Relaxed structures from a DFT study of Cl on C's site next to interstitial H in SiC (P63mc); 4H polytype, on the quasi-cubic site of C

They can include metastable forms, forms that only their symmetry keeps from distorting, and reference structures, such as a clean host or a free molecule. Many lattices were held, and may come from another functional. Learned potentials proposed many of the starting structures, and made any amorphous part.

A supercell with the defect (79 C, 1 Cl, 1 H and 80 Si atoms, charge +1, net moment 1 μB), relaxed in HSE06:
161
Lattice="-6.1558 10.6622 0 7.6948 -2.6655 -10.0772 -12.3116 -5.3311 0" pbc="T T T"
Si 3.075 0.004 -10.075
Si -7.694 2.663 -10.076
Si 1.541 2.671 -10.075
Si 0.005 5.33 -10.075
Si 1.539 7.993 -10.076
C -6.195 -5.352 -8.218
C -3.059 -5.388 -8.226
C -7.711 -2.664 -8.19
Cl -1.533 -2.667 -8.225
C 1.57 -2.662 -8.191
C 4.626 -2.67 -8.191
C -4.658 -2.626 -8.227
C -9.231 0.006 -8.188
C -6.161 0.002 -8.187
C -3.126 0.025 -8.219
C 0.049 0.025 -8.212
C 3.071 0.001 -8.186
C -10.774 2.655 -8.188
C -7.689 2.664 -8.186
C -4.62 2.667 -8.189
C -1.54 2.69 -8.202
C 1.54 2.681 -8.188
C -6.141 5.308 -8.195
C -3.075 5.332 -8.187
C 0.004 5.333 -8.187
Si -4.641 -6.23 -7.555
Si -6.179 -3.57 -7.557
Si -7.701 -0.891 -7.562
Si -4.627 -0.881 -7.559
Si 4.605 -0.893 -7.566
Si -9.236 1.777 -7.561
Si -6.156 1.774 -7.559
Si -3.069 1.798 -7.553
Si -0.006 1.807 -7.552
Si 3.069 1.783 -7.56
Si -7.694 4.428 -7.553
Si -4.594 4.413 -7.557
Si -1.532 4.449 -7.565
Si 1.543 4.45 -7.562
Si -3.036 7.1 -7.554
Si 0.008 7.104 -7.559
Si 0.265 -3.707 -7.46
Si 1.547 -0.878 -7.548
Si -3.558 -3.832 -7.373
Si -1.542 -0.31 -7.368
H -4.735 -4.514 -6.809
C -7.701 -6.223 -5.668
C -9.242 -3.553 -5.663
C -10.774 -0.885 -5.662
C -7.698 -0.887 -5.662
C -4.613 -0.888 -5.662
C 1.535 -0.887 -5.656
C -12.315 1.771 -5.664
C -9.234 1.775 -5.661
C -6.158 1.777 -5.663
C -3.089 1.783 -5.657
C 0.003 1.785 -5.658
C -7.694 4.445 -5.66
C -4.618 4.442 -5.662
C -1.544 4.44 -5.67
C -3.075 7.108 -5.662
C -3.069 -3.55 -5.613
C -6.182 -3.542 -5.649
C -1.536 -0.863 -5.619
C -10.776 4.413 -5.646
C -6.136 7.102 -5.649
Si -9.234 0.001 -5.051
Si -6.156 0 -5.051
Si -0.007 5.328 -5.051
Si -9.23 -5.327 -5.04
Si -6.164 -5.335 -5.037
Si -7.707 -2.661 -5.041
Si -4.636 -2.654 -5.01
Si -1.534 -2.657 -5.041
Si -3.096 0.018 -5.007
Si 0.019 0.02 -5.005
Si -13.845 2.668 -5.04
Si -10.776 2.652 -5.038
Si -7.695 2.664 -5.049
Si -4.623 2.666 -5.034
Si -1.543 2.667 -5.041
Si 1.538 2.67 -5.045
Si -9.236 5.309 -5.007
Si -6.154 5.312 -5.021
Si -3.075 5.33 -5.039
Si -4.593 8.01 -5.018
C -9.232 -5.332 -3.15
C -10.779 -2.671 -3.156
C -7.692 -2.67 -3.152
C -12.322 -0.005 -3.161
C -6.147 -0.003 -3.159
C -13.851 2.665 -3.152
C -10.775 2.666 -3.15
C -7.693 2.674 -3.159
C -1.542 2.664 -3.151
C -3.081 5.331 -3.154
C -7.689 7.998 -3.155
C -4.62 -2.664 -3.133
C -9.233 -0.001 -3.141
C -3.082 0.002 -3.132
C 0.005 0.001 -3.133
C -4.621 2.666 -3.146
C -12.313 5.329 -3.149
C -9.233 5.325 -3.132
C -6.155 5.333 -3.145
C -4.614 7.998 -3.142
Si -9.234 -1.808 -2.564
Si -10.799 0.898 -2.564
Si -7.667 0.903 -2.568
Si -10.767 -4.447 -2.516
Si -7.693 -4.448 -2.522
Si -12.316 -1.78 -2.526
Si -6.156 -1.776 -2.521
Si -3.074 -1.778 -2.514
Si -13.858 0.89 -2.525
Si -4.615 0.894 -2.514
Si -1.537 0.89 -2.515
Si -15.384 3.556 -2.515
Si -12.316 3.555 -2.522
Si -9.234 3.55 -2.517
Si -6.152 3.558 -2.518
Si -3.08 3.556 -2.521
Si -10.776 6.217 -2.515
Si -7.692 6.222 -2.515
Si -4.613 6.22 -2.516
Si -6.152 8.885 -2.512
C -9.228 -1.805 -0.658
C -10.788 0.896 -0.656
C -7.67 0.899 -0.658
C -10.769 -4.447 -0.627
C -12.314 -1.781 -0.628
C -6.151 -1.777 -0.623
C -13.854 0.89 -0.633
C -4.616 0.89 -0.618
C -1.536 0.884 -0.628
C -15.386 3.555 -0.622
C -12.313 3.553 -0.629
C -9.232 3.554 -0.622
C -6.154 3.558 -0.626
C -3.083 3.556 -0.629
C -13.848 6.218 -0.624
C -10.775 6.218 -0.624
C -7.691 6.223 -0.625
C -4.615 6.222 -0.625
C -9.229 8.883 -0.621
C -6.153 8.884 -0.623
Si -9.229 -0.005 -0.393
Si -10.784 -2.679 -0.017
Si -7.678 -2.676 -0.016
Si -12.328 -0.006 -0.018
Si -6.14 -0.009 -0.012
Si -3.072 -0.003 -0.003
Si -16.927 2.665 0
Si -13.851 2.663 0
Si -10.776 2.678 -0.014
Si -7.69 2.679 -0.012
Si -1.555 2.657 -0.01
Si -12.31 5.328 -0.001
Si -9.233 5.341 -0.005
Si -3.083 5.33 0
Si -10.764 7.991 -0.002
